Relaxed structures from a DFT study of N on O's site in amorphous Ga-Zn oxide (Ga:Zn = 1:5)

They can include metastable forms and reference structures, such as a clean host or a free molecule. Learned potentials proposed many of the starting structures, and made any amorphous part.

A periodic cell (Ga12NO77Zn60, charge +1), relaxed in r2SCAN:
150
Lattice="12.428 0 0 0 12.428 0 0 0 12.428" pbc="T T T"
O 5.77 7.704 0.149
O 8.977 8.848 0.096
Zn 4.72 9.424 0.081
O 3.174 3.528 0.269
Zn 5.88 5.632 0.476
O 0.106 8.113 0.49
O 9.739 3.396 0.637
O 6.2 3.571 0.569
O 0.675 11.558 0.587
Zn 2.779 11.449 0.729
Zn 6.432 12.171 0.834
Zn 7.44 7.852 1.09
Zn 1.889 4.665 1.247
Zn 7.93 2.782 1.26
Zn 9.421 5.388 1.253
O 8.697 11.725 1.256
O 12.413 4.954 1.424
Zn 0.189 9.846 1.378
Ga 9.213 10.018 1.527
O 7.668 5.985 1.595
O 2.592 0.776 1.666
O 2.293 7.026 1.717
O 3.952 10.15 1.759
Zn 4.617 3.522 1.853
Zn 0.693 0.528 2.037
Zn 11.167 3.565 1.975
Zn 0.322 6.854 2.024
O 10.862 10.042 2.254
O 5.103 5.362 2.355
O 7.9 9.19 2.499
Zn 2.836 8.773 2.554
O 12.196 2.163 2.701
O 6.307 12.327 2.748
Zn 8.299 0.183 2.983
Zn 3.491 6.133 3.03
O 8.027 2.168 3.072
O 2.479 4.414 3.11
O 1.136 9.551 3.11
O 9.996 4.665 3.156
Zn 4.988 11.005 3.331
Zn 6.76 5.572 3.367
Zn 3.33 1.083 3.463
O 11.702 7.11 3.549
O 4.708 2.543 3.581
Zn 0.955 3.362 3.785
Ga 11.124 10.979 3.799
O 0.131 12.158 3.778
Zn 6.317 1.563 4.028
Zn 11.181 1.248 4.089
O 3.635 7.766 4.055
Ga 7.637 8.966 4.25
O 9.77 12.2 4.173
Zn 8.851 3.439 4.337
Zn 1.793 11.075 4.262
O 3.546 11.82 4.293
Ga 11.029 5.652 4.368
O 6.827 7.282 4.387
Zn 0.159 8.51 4.562
O 2.116 2.088 4.717
Zn 3.482 3.628 4.709
O 6.162 10.024 4.795
O 7.422 4.593 4.967
Zn 5.242 8.194 5.002
O 12.329 4.434 5.082
O 11.361 9.905 5.235
O 10.157 2.253 5.377
O 7.147 0.728 5.591
Zn 8.222 6.638 5.732
Zn 2.697 8.116 5.739
O 8.733 8.68 5.665
O 10.029 6.048 5.826
O 1.89 9.864 5.788
O 0.964 7.343 5.965
Zn 6.801 11.371 6.043
Zn 9.049 0.717 6.13
O 2.925 4.645 6.215
Zn 1.183 5.428 6.306
Zn 11.508 3.219 6.41
Ga 9.99 9.76 6.415
Zn 1.853 1.496 6.461
O 4.371 8.11 6.746
Zn 6.875 4.399 6.824
O 8.895 11.19 6.934
O 1.038 12.265 7.13
O 7.143 6.421 7.331
Ga 1.837 10.658 7.37
Zn 10.575 5.884 7.633
Zn 5.108 6.551 7.568
O 0.495 2.493 7.746
O 7.706 2.829 7.664
Zn 0.319 7.821 7.724
O 3.227 1.787 7.866
Zn 3.515 3.819 7.859
O 11.016 9.129 7.887
Zn 12.035 0.754 8.023
O 10.651 3.976 7.954
O 5.236 4.681 7.961
O 6.217 11.046 8.04
O 10.063 1.169 8.111
O 0.135 5.905 8.054
Zn 4.931 9.43 8.112
Zn 4.032 0.177 8.276
O 3.431 10.734 8.345
Ga 9.327 2.885 8.501
Zn 6.592 1.582 8.555
Zn 8.084 10.724 8.646
O 1.176 9.426 8.738
N 5.822 12.272 8.901
Zn 0.137 4.186 9.031
O 9.424 6.545 9.025
Ga 7.439 7.162 9.024
O 5.57 7.859 9.112
Ga 11.951 10.056 9.313
Zn 1.905 2.058 9.359
Zn 9.946 8.295 9.438
O 2.36 3.977 9.485
O 8.08 8.913 9.459
O 11.947 11.847 9.575
Zn 10.077 0.075 9.693
Zn 5.95 4.575 9.829
O 5.849 2.669 9.986
Zn 2.722 9.83 10.105
O 9.069 3.365 10.274
O 7.227 5.906 10.398
O 8.657 11.478 10.372
Zn 9.088 5.358 10.594
O 11.163 9.127 10.62
O 11.924 3.702 10.804
Zn 4.9 7.296 10.824
Zn 5.13 11.841 10.774
O 1.674 1.196 10.975
Ga 2.968 4.607 11.109
O 4.626 5.386 11.124
O 3.28 8.35 11.205
Zn 7.819 9.829 11.232
Zn 0.151 0.147 11.42
O 10.688 1.002 11.442
Ga 10.431 2.842 11.41
O 3.461 11.021 11.391
Ga 6.041 2.228 11.718
O 1.599 5.678 11.719
Zn 12.121 5.27 11.905
Zn 8.997 0.175 12.029
O 10.29 6.078 12.029
O 6.245 10.664 11.979
O 4.846 0.883 12.12
Zn 10.763 7.998 12.14
Zn 1.929 7.528 12.241
Zn 2.985 1.593 12.328
O 7.508 1.31 12.398

A periodic cell (Ga12NO77Zn60, charge +1), relaxed in HSE06:
150
Lattice="12.428 0 0 0 12.428 0 0 0 12.428" pbc="T T T"
O 5.778 7.711 0.145
O 8.982 8.858 0.099
Zn 4.725 9.43 0.085
O 3.17 3.539 0.269
Zn 5.882 5.638 0.484
O 0.105 8.122 0.493
O 9.744 3.398 0.631
O 6.201 3.57 0.577
O 0.669 11.556 0.588
Zn 2.775 11.446 0.733
Zn 6.421 12.185 0.827
Zn 7.447 7.854 1.089
Zn 1.896 4.685 1.25
Zn 7.936 2.779 1.254
Zn 9.426 5.39 1.254
O 8.713 11.724 1.253
O 12.416 4.953 1.421
Zn 0.178 9.849 1.392
Ga 9.212 10.019 1.53
O 7.674 5.99 1.595
O 2.586 0.775 1.665
O 2.291 7.016 1.715
O 3.944 10.141 1.758
Zn 4.622 3.527 1.862
Zn 0.691 0.527 2.037
Zn 11.171 3.566 1.969
Zn 0.314 6.857 2.018
O 10.853 10.04 2.264
O 5.104 5.364 2.358
O 7.909 9.188 2.501
Zn 2.831 8.765 2.559
O 12.192 2.165 2.703
O 6.309 12.323 2.741
Zn 8.302 0.185 2.969
Zn 3.492 6.136 3.029
O 8.029 2.167 3.067
O 2.478 4.417 3.115
O 1.135 9.543 3.116
O 10.004 4.664 3.153
Zn 4.986 11.008 3.328
Zn 6.762 5.582 3.368
Zn 3.32 1.083 3.466
O 4.704 2.535 3.581
O 11.713 7.098 3.557
Zn 0.955 3.361 3.789
Ga 11.124 10.977 3.801
O 0.126 12.151 3.772
Zn 6.318 1.556 4.016
Zn 11.174 1.24 4.076
O 3.642 7.767 4.054
Ga 7.639 8.962 4.245
O 9.77 12.195 4.165
Zn 8.85 3.441 4.331
Zn 1.788 11.067 4.271
O 3.541 11.817 4.283
Ga 11.027 5.649 4.369
O 6.83 7.287 4.388
Zn 0.151 8.504 4.572
O 2.106 2.084 4.726
Zn 3.469 3.616 4.708
O 6.174 10.023 4.79
O 7.421 4.593 4.966
Zn 5.246 8.204 4.996
O 12.325 4.434 5.083
O 11.356 9.908 5.235
O 10.161 2.247 5.371
O 7.144 0.724 5.584
O 8.742 8.684 5.649
Zn 8.221 6.644 5.735
Zn 2.708 8.127 5.734
O 10.026 6.043 5.82
O 1.894 9.868 5.801
O 0.981 7.349 5.976
Zn 6.816 11.367 6.044
Zn 9.042 0.72 6.115
O 2.918 4.636 6.217
Zn 1.181 5.431 6.299
Zn 11.499 3.22 6.408
Ga 9.986 9.762 6.409
Zn 1.855 1.505 6.479
O 4.384 8.109 6.74
Zn 6.883 4.395 6.827
O 8.885 11.18 6.93
O 1.049 12.261 7.142
O 7.149 6.421 7.337
Ga 1.833 10.653 7.379
Zn 10.567 5.874 7.629
Zn 5.123 6.556 7.574
O 7.709 2.822 7.67
Zn 0.343 7.813 7.738
O 0.488 2.486 7.753
O 3.235 1.785 7.875
Zn 3.515 3.826 7.862
O 11.009 9.142 7.88
Zn 12.038 0.744 8.026
O 10.644 3.969 7.95
O 5.24 4.682 7.957
O 10.066 1.164 8.115
O 0.125 5.906 8.053
Zn 4.934 9.426 8.105
O 6.209 11.066 8.054
Zn 4.02 0.161 8.269
O 3.426 10.717 8.35
Ga 9.328 2.876 8.499
Zn 6.578 1.59 8.569
Zn 8.077 10.726 8.646
O 1.168 9.426 8.74
N 5.813 12.261 8.886
Zn 0.122 4.183 9.023
O 9.42 6.547 9.019
Ga 7.438 7.158 9.029
O 5.57 7.857 9.114
Ga 11.943 10.046 9.31
Zn 1.917 2.073 9.365
Zn 9.932 8.304 9.407
O 2.369 3.983 9.492
O 8.071 8.914 9.454
O 11.947 11.832 9.579
Zn 10.092 0.083 9.703
Zn 5.939 4.581 9.83
O 5.857 2.675 10.002
Zn 2.725 9.833 10.114
O 9.081 3.363 10.266
O 7.229 5.905 10.394
O 8.665 11.481 10.363
Zn 9.09 5.36 10.584
O 11.169 9.094 10.598
O 11.915 3.704 10.8
Zn 4.894 7.298 10.829
Zn 5.132 11.845 10.78
O 1.676 1.203 10.976
Ga 2.967 4.613 11.114
O 4.62 5.389 11.127
O 3.278 8.357 11.214
Zn 7.828 9.835 11.231
Zn 0.16 0.147 11.418
O 10.686 1.007 11.442
Ga 10.429 2.843 11.407
O 3.458 11.031 11.392
Ga 6.041 2.233 11.728
O 1.597 5.68 11.712
Zn 12.121 5.261 11.908
Zn 8.992 0.174 12.026
O 10.29 6.079 12.028
O 6.249 10.668 11.978
O 4.849 0.893 12.123
Zn 10.764 7.997 12.132
Zn 1.923 7.523 12.24
Zn 2.983 1.603 12.335
O 7.508 1.311 12.396

A periodic cell (Ga12NO77Zn60, net moment 1 μB), relaxed in r2SCAN:
150
Lattice="12.428 0 0 0 12.428 0 0 0 12.428" pbc="T T T"
O 8.972 8.855 0.023
Zn 4.711 9.418 0.065
O 5.772 7.697 0.159
O 3.178 3.544 0.307
Zn 5.881 5.646 0.52
O 0.119 8.112 0.458
O 9.768 3.454 0.627
O 6.234 3.584 0.627
O 0.64 11.556 0.572
Zn 2.696 11.448 0.695
Zn 6.582 12.154 0.789
Zn 7.474 7.862 1.04
O 8.72 11.754 1.149
Zn 8.002 2.758 1.198
Zn 9.431 5.39 1.234
Zn 1.889 4.671 1.267
O 12.414 4.935 1.374
Zn 0.191 9.837 1.361
Ga 9.235 10.047 1.433
O 7.689 6.005 1.598
O 2.542 0.756 1.701
O 2.266 6.941 1.683
O 3.849 10.113 1.696
Zn 4.643 3.529 1.873
Zn 0.636 0.51 2.029
Zn 11.177 3.559 1.987
Zn 0.276 6.833 1.98
O 10.863 10.046 2.212
O 5.124 5.367 2.403
Zn 2.778 8.715 2.506
O 7.987 9.177 2.45
O 12.188 2.153 2.74
O 6.323 12.318 2.692
Zn 8.334 0.151 2.933
O 8.084 2.128 3.005
Zn 3.471 6.087 3.035
O 2.459 4.384 3.145
O 1.111 9.522 3.122
Zn 4.929 10.993 3.126
O 10.007 4.652 3.186
Zn 6.829 5.556 3.383
Zn 3.314 1.068 3.477
O 11.68 7.083 3.517
O 4.701 2.525 3.571
Zn 0.947 3.325 3.85
Ga 11.122 10.931 3.787
O 0.125 12.121 3.785
Zn 6.355 1.598 3.921
O 3.598 7.742 3.997
Zn 11.188 1.198 4.119
Ga 7.639 9.008 4.188
O 9.757 12.139 4.169
Zn 8.874 3.381 4.317
Zn 1.81 11.043 4.265
O 3.58 11.788 4.264
Ga 11.016 5.652 4.403
O 6.931 7.277 4.396
O 6.033 9.934 4.489
Zn 0.108 8.469 4.561
Zn 3.491 3.602 4.724
O 2.135 2.057 4.765
O 7.393 4.462 4.914
Zn 5.247 8.108 4.889
O 12.314 4.433 5.109
O 11.32 9.864 5.23
O 10.142 2.198 5.381
O 7.166 0.666 5.45
Zn 2.671 8.114 5.684
O 8.623 8.925 5.721
Zn 6.396 11.419 5.66
Zn 8.295 6.85 5.821
O 1.92 9.882 5.825
O 10.078 6.219 5.856
O 0.953 7.319 5.945
Zn 9.026 0.629 6.101
O 2.95 4.596 6.255
Zn 1.201 5.397 6.337
Zn 11.508 3.155 6.425
Zn 1.947 1.456 6.531
Ga 9.996 9.864 6.493
O 4.357 7.946 6.622
Zn 6.953 4.4 6.784
O 1.076 12.277 7.236
O 7.154 6.413 7.303
O 9.185 11.35 7.281
Ga 1.889 10.677 7.415
O 6.014 10.787 7.404
Zn 5.085 6.44 7.504
O 0.578 2.542 7.675
O 7.75 2.848 7.69
Zn 10.626 5.935 7.683
Zn 0.33 7.814 7.715
Zn 3.598 3.698 7.849
O 3.447 1.594 7.868
O 10.654 4.037 7.901
O 5.301 4.604 7.949
O 11.064 9.117 7.879
Zn 4.935 9.29 7.928
O 0.208 5.892 8.083
Zn 12.154 0.856 8.208
O 10.207 1.303 8.175
Zn 4.474 12.363 8.152
O 3.487 10.666 8.377
Ga 9.382 2.931 8.532
Zn 6.622 1.759 8.716
Zn 7.475 11.002 8.661
O 1.211 9.406 8.752
Zn 0.284 4.107 9
O 9.426 6.671 9.012
Ga 7.398 7.213 8.985
O 5.485 7.761 9.051
Zn 9.905 12.091 9.085
N 6.053 0.048 9.284
O 7.919 9.017 9.339
Ga 12 10.036 9.329
Zn 2.299 1.832 9.427
Zn 9.798 8.505 9.367
O 2.476 3.821 9.505
O 11.859 11.826 9.58
Zn 5.965 4.669 9.846
O 5.769 2.799 10.085
Zn 2.795 9.819 10.088
O 9.092 3.443 10.289
O 8.658 11.445 10.318
O 7.245 5.984 10.39
Zn 9.116 5.436 10.551
O 11.117 9.138 10.592
O 11.944 3.713 10.743
Zn 4.914 7.302 10.823
Zn 5.078 11.911 10.887
O 1.674 1.163 11.015
Ga 2.999 4.575 11.111
O 4.633 5.401 11.174
O 3.3 8.358 11.23
Zn 7.806 9.851 11.164
Zn 0.058 0.187 11.403
Ga 10.465 2.855 11.395
O 3.447 11.038 11.398
O 10.756 1.072 11.613
O 1.609 5.667 11.625
Zn 9.064 0.198 11.834
Ga 6.023 2.254 11.776
Zn 12.137 5.26 11.852
O 10.314 6.09 12.016
O 6.24 10.64 12.002
Zn 10.773 7.991 12.075
O 4.816 0.942 12.217
Zn 1.931 7.494 12.207
O 7.539 1.321 12.31
Zn 2.946 1.609 12.402

A periodic cell (Ga12NO77Zn60, net moment 1 μB), relaxed in HSE06:
150
Lattice="12.428 0 0 0 12.428 0 0 0 12.428" pbc="T T T"
O 8.976 8.867 0.03
Zn 4.71 9.423 0.072
O 5.778 7.705 0.155
O 3.175 3.548 0.301
Zn 5.885 5.652 0.524
O 0.115 8.117 0.466
O 9.769 3.453 0.622
O 6.238 3.58 0.63
O 0.634 11.552 0.573
Zn 2.691 11.444 0.703
Zn 6.582 12.163 0.789
Zn 7.476 7.865 1.041
Zn 8.003 2.753 1.197
Zn 9.433 5.39 1.234
O 8.728 11.752 1.152
Zn 1.894 4.681 1.265
O 12.416 4.933 1.378
Zn 0.178 9.84 1.374
Ga 9.232 10.048 1.441
O 7.695 6.011 1.598
O 2.537 0.758 1.691
O 2.265 6.941 1.683
O 3.844 10.105 1.703
Zn 4.649 3.53 1.875
Zn 0.637 0.509 2.028
Zn 11.178 3.557 1.98
Zn 0.275 6.832 1.979
O 10.854 10.047 2.224
O 5.125 5.367 2.4
Zn 2.775 8.71 2.519
O 7.992 9.176 2.456
O 12.184 2.154 2.738
O 6.324 12.312 2.691
Zn 8.334 0.151 2.93
O 8.085 2.125 3.004
Zn 3.474 6.09 3.026
O 2.458 4.388 3.144
O 1.109 9.516 3.129
Zn 4.926 10.993 3.131
O 10.013 4.648 3.183
Zn 6.828 5.566 3.384
Zn 3.306 1.07 3.47
O 11.688 7.07 3.526
O 4.699 2.517 3.568
Zn 0.948 3.326 3.845
Ga 11.124 10.931 3.791
O 0.121 12.116 3.778
Zn 6.353 1.588 3.915
O 3.607 7.738 3.998
Zn 11.182 1.193 4.106
Ga 7.638 9.007 4.186
O 9.761 12.136 4.165
Zn 8.871 3.381 4.314
Zn 1.806 11.038 4.277
O 3.573 11.792 4.254
Ga 11.015 5.645 4.401
O 6.932 7.283 4.4
O 6.043 9.938 4.492
Zn 0.103 8.462 4.566
Zn 3.479 3.591 4.718
O 2.125 2.054 4.765
O 7.388 4.46 4.909
Zn 5.248 8.121 4.889
O 12.312 4.43 5.11
O 11.32 9.867 5.231
O 7.163 0.659 5.449
O 10.152 2.196 5.377
Zn 2.684 8.122 5.682
O 8.634 8.931 5.708
Zn 6.391 11.415 5.68
O 10.067 6.201 5.848
Zn 8.295 6.865 5.827
O 1.934 9.885 5.837
O 0.969 7.326 5.949
Zn 9.022 0.631 6.09
O 2.945 4.588 6.251
Zn 1.202 5.402 6.329
Zn 11.51 3.156 6.426
Zn 1.95 1.456 6.536
Ga 10 9.863 6.49
O 4.368 7.953 6.623
Zn 6.959 4.405 6.783
O 1.073 12.268 7.221
O 7.162 6.42 7.31
O 9.189 11.341 7.281
Ga 1.885 10.675 7.422
O 6.002 10.811 7.429
Zn 5.103 6.455 7.517
O 0.581 2.527 7.7
O 7.763 2.853 7.686
Zn 10.618 5.923 7.672
Zn 0.353 7.812 7.721
Zn 3.6 3.713 7.85
O 3.442 1.602 7.866
O 10.666 4.026 7.909
O 5.304 4.612 7.945
O 11.061 9.115 7.873
Zn 4.932 9.298 7.929
O 0.198 5.897 8.075
Zn 12.144 0.834 8.189
O 10.204 1.297 8.166
Zn 4.447 12.369 8.16
O 3.475 10.665 8.387
Ga 9.389 2.923 8.527
Zn 7.505 10.973 8.642
Zn 6.614 1.78 8.707
O 1.203 9.408 8.752
Zn 0.254 4.117 8.997
O 9.423 6.658 9.005
Ga 7.398 7.209 8.994
O 5.492 7.769 9.058
Zn 9.911 12.092 9.09
N 6.038 0.059 9.28
Zn 9.802 8.485 9.349
O 7.926 9.008 9.346
Ga 11.991 10.024 9.323
Zn 2.256 1.879 9.41
O 2.485 3.845 9.507
O 11.857 11.808 9.572
Zn 5.954 4.673 9.848
O 5.791 2.803 10.096
Zn 2.792 9.822 10.097
O 9.107 3.438 10.279
O 8.658 11.452 10.315
O 7.248 5.981 10.388
Zn 9.117 5.432 10.547
O 11.121 9.109 10.574
O 11.939 3.716 10.748
Zn 4.905 7.304 10.828
Zn 5.079 11.902 10.904
O 1.68 1.159 11
Ga 2.998 4.583 11.116
O 4.629 5.406 11.175
O 3.292 8.358 11.232
Zn 7.815 9.862 11.167
Zn 0.066 0.188 11.398
Ga 10.465 2.852 11.393
O 3.444 11.033 11.409
O 10.757 1.073 11.598
O 1.608 5.665 11.63
Zn 9.067 0.196 11.839
Ga 6.028 2.255 11.78
Zn 12.134 5.254 11.861
O 10.312 6.092 12.017
O 6.244 10.641 12.008
Zn 10.772 7.992 12.076
O 4.822 0.95 12.217
Zn 1.924 7.489 12.207
O 7.541 1.32 12.313
Zn 2.947 1.612 12.391

A periodic cell (Ga12NO77Zn60, charge -1), relaxed in r2SCAN:
150
Lattice="12.428 0 0 0 12.428 0 0 0 12.428" pbc="T T T"
O 8.999 8.848 0.029
Zn 4.722 9.451 0.05
O 5.768 7.712 0.178
O 3.176 3.555 0.31
Zn 5.878 5.656 0.537
O 0.131 8.105 0.467
O 6.243 3.597 0.641
O 0.649 11.553 0.555
O 9.76 3.47 0.65
Zn 2.707 11.471 0.666
Zn 6.544 12.194 0.749
Zn 7.475 7.868 1.044
O 8.716 11.748 1.113
Zn 8.001 2.755 1.205
Zn 1.905 4.682 1.283
Zn 9.415 5.395 1.253
Zn 0.211 9.838 1.338
O 0 4.931 1.389
Ga 9.242 10.053 1.429
O 7.682 6.019 1.629
O 2.529 0.78 1.675
O 2.285 6.939 1.681
O 3.846 10.138 1.673
Zn 4.658 3.521 1.878
Zn 0.631 0.525 1.993
Zn 11.174 3.57 1.993
Zn 0.294 6.83 1.984
O 10.88 10.036 2.187
O 5.125 5.36 2.422
O 7.997 9.176 2.438
Zn 2.811 8.723 2.487
O 12.195 2.166 2.73
O 6.312 12.336 2.65
Zn 8.315 0.147 2.878
O 8.067 2.123 3.015
Zn 3.484 6.098 3.055
O 1.126 9.506 3.094
Zn 4.94 11.008 3.126
O 2.45 4.406 3.17
O 9.998 4.639 3.205
Zn 6.817 5.573 3.422
Zn 3.287 1.076 3.455
O 11.679 7.055 3.514
O 4.687 2.519 3.576
Ga 11.145 10.932 3.75
O 0.139 12.13 3.75
Zn 6.325 1.549 3.916
Zn 0.938 3.339 3.854
O 3.62 7.765 3.987
Zn 11.198 1.205 4.094
O 9.773 12.146 4.081
Ga 7.63 9.016 4.176
Zn 1.808 11.031 4.235
O 3.558 11.797 4.225
Zn 8.851 3.373 4.326
Ga 11.007 5.638 4.419
O 6.913 7.291 4.429
O 6.034 9.955 4.433
Zn 0.123 8.451 4.523
Zn 3.484 3.596 4.734
O 2.114 2.058 4.762
O 7.377 4.449 4.938
Zn 5.244 8.183 4.941
O 12.295 4.41 5.136
O 11.406 9.881 5.192
O 7.145 0.589 5.413
O 10.139 2.17 5.381
O 8.756 8.895 5.602
Zn 2.655 8.097 5.661
Zn 8.293 6.892 5.848
O 1.938 9.881 5.8
Zn 6.464 11.34 5.812
O 10.059 6.192 5.865
O 0.938 7.308 5.928
Zn 9.028 0.559 5.958
O 2.934 4.586 6.261
Zn 1.192 5.389 6.346
Ga 10.067 9.86 6.436
Zn 1.897 1.457 6.522
Zn 11.479 3.13 6.455
O 4.304 7.906 6.63
Zn 6.965 4.394 6.82
O 9.396 11.421 7.125
O 6.44 10.173 7.232
O 7.166 6.415 7.328
O 1.063 12.272 7.252
Ga 1.919 10.684 7.385
Zn 5.088 6.441 7.51
O 0.561 2.527 7.729
Zn 10.605 5.934 7.688
Zn 0.323 7.824 7.697
O 7.729 2.857 7.763
O 3.351 1.663 7.879
Zn 3.597 3.717 7.87
O 10.643 4.034 7.923
O 11.078 9.104 7.861
Zn 4.939 9.272 7.907
O 5.296 4.615 7.96
O 0.193 5.904 8.075
Zn 12.124 0.821 8.249
Zn 4.38 0.09 8.261
O 10.237 1.334 8.343
O 3.546 10.695 8.306
Ga 9.365 2.933 8.581
O 1.243 9.428 8.727
Zn 6.631 1.712 8.8
Zn 7.254 10.931 8.783
Zn 0.22 4.143 9.009
O 9.432 6.654 9.03
Ga 7.382 7.212 9.017
Zn 9.814 12.025 8.975
O 5.468 7.736 9.071
N 6.022 12.403 9.192
Ga 12.019 10.027 9.319
Zn 2.13 1.938 9.402
Zn 9.806 8.495 9.364
O 7.937 8.966 9.443
O 2.449 3.892 9.508
O 11.817 11.796 9.609
Zn 5.957 4.683 9.865
O 5.71 2.834 10.105
Zn 2.833 9.865 10.053
O 9.092 3.464 10.336
O 8.672 11.424 10.323
O 7.243 5.981 10.424
Zn 9.116 5.446 10.579
O 11.196 9.037 10.552
O 11.941 3.723 10.766
Zn 4.904 7.321 10.845
Zn 5.104 11.977 10.849
O 1.643 1.191 11.011
Ga 2.994 4.599 11.123
O 4.622 5.429 11.208
O 3.3 8.408 11.234
Zn 7.817 9.855 11.206
Zn 0.041 0.183 11.393
Ga 10.466 2.855 11.423
O 3.451 11.102 11.355
O 1.603 5.693 11.635
O 10.772 1.089 11.715
Zn 9.071 0.202 11.797
Ga 6.019 2.276 11.775
Zn 12.139 5.271 11.872
O 10.316 6.091 12.048
O 6.236 10.655 11.992
Zn 10.785 7.989 12.085
Zn 1.943 7.516 12.204
O 4.831 0.964 12.274
O 7.552 1.344 12.288
Zn 2.953 1.619 12.368

A periodic cell (Ga12NO77Zn60, charge -1), relaxed in HSE06:
150
Lattice="12.428 0 0 0 12.428 0 0 0 12.428" pbc="T T T"
O 9.002 8.857 0.034
Zn 4.726 9.456 0.055
O 5.777 7.718 0.175
O 3.169 3.564 0.307
Zn 5.881 5.663 0.545
O 0.129 8.112 0.465
O 9.763 3.469 0.647
O 0.645 11.551 0.555
O 6.243 3.594 0.652
Zn 2.704 11.468 0.668
Zn 6.544 12.199 0.748
Zn 7.483 7.868 1.044
O 8.722 11.743 1.11
Zn 8.002 2.752 1.202
Zn 1.908 4.696 1.284
Zn 9.42 5.394 1.255
Zn 0.201 9.841 1.347
O 0.001 4.93 1.387
Ga 9.242 10.052 1.432
O 7.689 6.021 1.629
O 2.525 0.779 1.672
O 2.282 6.932 1.676
O 3.841 10.129 1.672
Zn 4.662 3.526 1.889
Zn 0.632 0.523 1.995
Zn 11.177 3.568 1.988
Zn 0.289 6.832 1.975
O 10.874 10.041 2.191
O 5.126 5.363 2.425
O 8.014 9.169 2.446
Zn 2.805 8.717 2.492
O 6.316 12.328 2.649
O 12.192 2.167 2.733
Zn 8.319 0.148 2.868
O 8.071 2.118 3.011
Zn 3.483 6.1 3.049
O 1.125 9.5 3.097
Zn 4.938 11.004 3.124
O 2.452 4.405 3.171
O 10.004 4.636 3.203
Zn 6.821 5.575 3.424
Zn 3.283 1.074 3.456
O 11.691 7.042 3.519
O 4.688 2.509 3.578
O 0.136 12.123 3.745
Ga 11.147 10.93 3.75
Zn 6.329 1.541 3.911
Zn 0.94 3.338 3.856
O 3.62 7.763 3.985
Zn 11.193 1.197 4.083
O 9.777 12.14 4.072
Ga 7.636 9.01 4.175
Zn 1.804 11.024 4.244
O 3.555 11.792 4.217
Zn 8.852 3.371 4.322
Ga 11.005 5.635 4.417
O 6.923 7.292 4.432
O 6.045 9.947 4.425
Zn 0.12 8.443 4.528
Zn 3.475 3.584 4.732
O 2.107 2.053 4.767
O 7.372 4.438 4.935
Zn 5.247 8.179 4.923
O 12.291 4.409 5.135
O 11.4 9.874 5.184
O 7.146 0.584 5.413
O 10.148 2.164 5.378
O 8.755 8.908 5.603
Zn 2.668 8.109 5.662
O 1.939 9.884 5.812
Zn 6.463 11.332 5.8
Zn 9.028 0.555 5.946
O 10.054 6.188 5.856
Zn 8.295 6.91 5.862
O 0.956 7.314 5.935
O 2.929 4.578 6.259
Zn 1.19 5.393 6.34
Ga 10.073 9.863 6.432
Zn 1.9 1.464 6.536
Zn 11.474 3.135 6.455
O 4.321 7.904 6.618
Zn 6.971 4.39 6.821
O 9.422 11.426 7.117
O 6.436 10.195 7.242
O 7.175 6.415 7.338
O 1.067 12.268 7.252
Ga 1.913 10.682 7.393
Zn 5.105 6.448 7.516
O 0.557 2.522 7.741
Zn 10.597 5.925 7.68
Zn 0.34 7.821 7.703
O 7.733 2.858 7.772
O 3.354 1.663 7.88
Zn 3.597 3.725 7.87
O 10.639 4.029 7.924
O 11.077 9.105 7.856
Zn 4.947 9.267 7.895
O 5.299 4.616 7.955
O 0.183 5.906 8.07
Zn 12.12 0.81 8.242
Zn 4.365 0.075 8.258
O 3.538 10.681 8.306
O 10.24 1.337 8.352
Ga 9.366 2.928 8.582
O 1.234 9.43 8.73
Zn 6.614 1.731 8.813
Zn 7.239 10.957 8.792
Zn 0.194 4.143 9.003
O 9.432 6.649 9.027
Ga 7.381 7.211 9.028
Zn 9.825 12.022 8.972
O 5.468 7.733 9.074
N 6.002 12.42 9.195
Zn 9.801 8.489 9.345
Ga 12.012 10.017 9.316
Zn 2.126 1.961 9.401
O 2.463 3.901 9.514
O 7.934 8.958 9.451
O 11.819 11.781 9.604
Zn 5.946 4.692 9.865
O 5.719 2.847 10.128
Zn 2.837 9.868 10.06
O 9.101 3.463 10.332
O 8.664 11.433 10.309
O 7.245 5.979 10.422
O 11.188 9.025 10.538
Zn 9.116 5.445 10.574
O 11.931 3.726 10.765
Zn 4.897 7.322 10.849
Zn 5.103 11.984 10.862
O 1.644 1.195 11.005
Ga 2.993 4.605 11.126
O 4.617 5.434 11.21
O 3.299 8.412 11.24
Zn 7.825 9.862 11.204
Zn 0.043 0.185 11.391
Ga 10.464 2.854 11.42
O 3.445 11.109 11.357
O 1.601 5.694 11.627
O 10.769 1.092 11.705
Zn 9.068 0.202 11.795
Ga 6.016 2.28 11.788
Zn 12.137 5.263 11.875
O 10.315 6.094 12.049
O 6.238 10.658 11.993
Zn 10.783 7.99 12.078
Zn 1.936 7.51 12.199
O 4.829 0.975 12.281
O 7.548 1.345 12.291
Zn 2.946 1.628 12.371
